Relaxed structures: Al3Sc(111) on ZrC(001) (rock salt structure)

The metal film is strained to fit the substrate, and the learned potential PET-MAD placed it. DFT then relaxed the substrate's upper half and the film's two nearest planes, with the rest of the film rigid.

The substrate's slab alone (48 C and 48 Zr atoms), relaxed in r2SCAN+rVV10:
96
Lattice="6.651 6.651 0 -13.3021 6.651 0 0 0 27.9549" pbc="T T F"
C 0 -0.001 5.5
C -6.651 3.325 5.5
C -3.325 3.325 5.5
C 0 3.325 5.5
C 3.326 3.325 5.5
C -9.976 6.65 5.5
C -6.651 6.65 5.5
C 0 6.65 5.5
C 3.326 6.65 5.5
C -3.325 6.65 5.5
C -6.651 9.976 5.5
C -3.325 9.976 5.5
Zr -1.663 1.663 5.564
Zr 1.663 1.663 5.564
Zr -8.314 4.988 5.564
Zr -4.988 4.988 5.564
Zr -1.663 4.988 5.564
Zr 1.663 4.988 5.564
Zr 4.988 4.988 5.564
Zr -8.314 8.314 5.564
Zr -4.988 8.314 5.564
Zr -1.663 8.314 5.564
Zr 1.663 8.314 5.564
Zr -4.988 11.639 5.564
Zr 0 0 7.835
C -1.663 1.663 7.835
C 1.663 1.663 7.835
Zr -6.651 3.325 7.835
Zr -3.326 3.325 7.835
Zr 0 3.326 7.835
Zr 3.326 3.326 7.835
C -8.314 4.988 7.835
C -4.988 4.988 7.835
C -1.663 4.988 7.835
C 1.663 4.988 7.835
C 4.988 4.988 7.835
Zr -9.977 6.651 7.835
Zr -6.651 6.651 7.835
Zr -3.325 6.651 7.835
Zr 0 6.651 7.835
Zr 3.326 6.651 7.835
C -8.314 8.314 7.835
C -4.988 8.314 7.835
C -1.663 8.314 7.835
C 1.663 8.314 7.835
Zr -6.651 9.977 7.835
Zr -3.326 9.977 7.835
C -4.988 11.639 7.835
C 0 0 10.193
Zr -1.663 1.663 10.166
Zr 1.663 1.663 10.166
C -6.651 3.325 10.193
C -3.325 3.325 10.193
C 0 3.325 10.193
C 3.326 3.326 10.193
Zr -8.314 4.988 10.166
Zr -4.988 4.988 10.166
Zr -1.663 4.988 10.166
Zr 1.663 4.988 10.166
Zr 4.988 4.988 10.166
C -9.976 6.651 10.193
C -6.651 6.651 10.193
C -3.325 6.651 10.193
C 0 6.651 10.193
C 3.326 6.651 10.193
Zr -8.314 8.314 10.166
Zr -4.988 8.314 10.166
Zr -1.663 8.314 10.166
Zr 1.663 8.314 10.166
C -6.651 9.977 10.193
C -3.325 9.977 10.193
Zr -4.988 11.639 10.166
Zr 0 0 12.449
Zr -6.651 3.326 12.449
Zr -3.326 3.326 12.449
Zr 0 3.326 12.449
Zr 3.325 3.326 12.449
Zr -9.977 6.651 12.449
Zr -6.651 6.651 12.449
Zr -3.326 6.651 12.449
Zr 0 6.651 12.449
Zr 3.325 6.651 12.449
Zr -6.651 9.977 12.449
Zr -3.326 9.977 12.449
C -1.663 1.663 12.508
C 1.663 1.663 12.508
C -8.314 4.989 12.508
C -4.988 4.989 12.508
C -1.663 4.989 12.508
C 1.663 4.989 12.508
C 4.988 4.989 12.508
C -8.314 8.314 12.508
C -4.988 8.314 12.508
C -1.663 8.314 12.508
C 1.663 8.314 12.508
C -4.988 11.64 12.508

The strained film alone (60 Al and 20 Sc atoms), relaxed in r2SCAN+rVV10:
80
Lattice="6.651 6.651 0 -13.3021 6.651 0 0 0 27.9549" pbc="T T F"
Al -0.336 2.14 14.285
Al 2.308 2.817 14.323
Al -4.98 3.451 14.332
Al 0.341 4.782 14.332
Al -7.003 5.477 14.323
Al -4.327 6.131 14.285
Al 5.662 6.112 14.332
Al -1.682 6.807 14.323
Al -8.97 7.442 14.332
Al 0.994 7.461 14.285
Al 3.639 8.137 14.323
Al -3.65 8.772 14.332
Al -8.318 10.122 14.285
Al -5.673 10.798 14.323
Al -2.997 11.452 14.285
Sc -2.326 4.139 14.515
Sc 2.994 5.47 14.515
Sc -11.638 6.8 14.515
Sc -6.317 8.13 14.515
Sc -0.996 9.46 14.515
Al 1.195 1.715 16.812
Al -3.459 3.007 16.82
Al -0.761 3.671 16.813
Al 1.862 4.337 16.82
Al -8.117 4.376 16.812
Al 4.559 5.001 16.813
Al -2.796 5.706 16.812
Al -10.073 6.331 16.813
Al -7.45 6.998 16.82
Al 2.525 7.036 16.812
Al -4.752 7.662 16.813
Al -2.129 8.328 16.82
Al 0.569 8.992 16.813
Al -6.787 9.697 16.812
Al -6.12 12.319 16.82
Sc -1.457 1.019 16.878
Sc -5.448 5.01 16.878
Sc -0.127 6.34 16.878
Sc -9.438 9 16.878
Sc -4.118 10.331 16.878
Al 0.087 0.572 19.244
Al -1.908 2.567 19.244
Sc 0.752 3.232 19.244
Al -6.564 3.897 19.244
Al 3.413 3.897 19.244
Al -3.904 4.562 19.244
Al -1.243 5.227 19.244
Sc -8.559 5.892 19.244
Al 1.417 5.892 19.244
Al -5.899 6.558 19.244
Al 4.078 6.558 19.244
Sc -3.239 7.223 19.244
Al -10.555 7.888 19.244
Al -0.578 7.888 19.244
Al -7.894 8.553 19.244
Sc 2.082 8.553 19.244
Al -5.234 9.218 19.244
Al -2.573 9.883 19.244
Sc -7.229 11.213 19.244
Al -4.569 11.878 19.244
Al -0.356 2.123 21.6
Al 2.304 2.789 21.6
Al -5.012 3.454 21.6
Sc -2.352 4.119 21.6
Al 0.309 4.784 21.6
Al -7.007 5.449 21.6
Sc 2.969 5.449 21.6
Al -4.347 6.114 21.6
Al 5.63 6.114 21.6
Sc -11.663 6.779 21.6
Al -1.687 6.779 21.6
Al -9.003 7.444 21.6
Al 0.974 7.444 21.6
Sc -6.342 8.109 21.6
Al 3.634 8.109 21.6
Al -3.682 8.775 21.6
Sc -1.022 9.44 21.6
Al -8.338 10.105 21.6
Al -5.677 10.77 21.6
Al -3.017 11.435 21.6
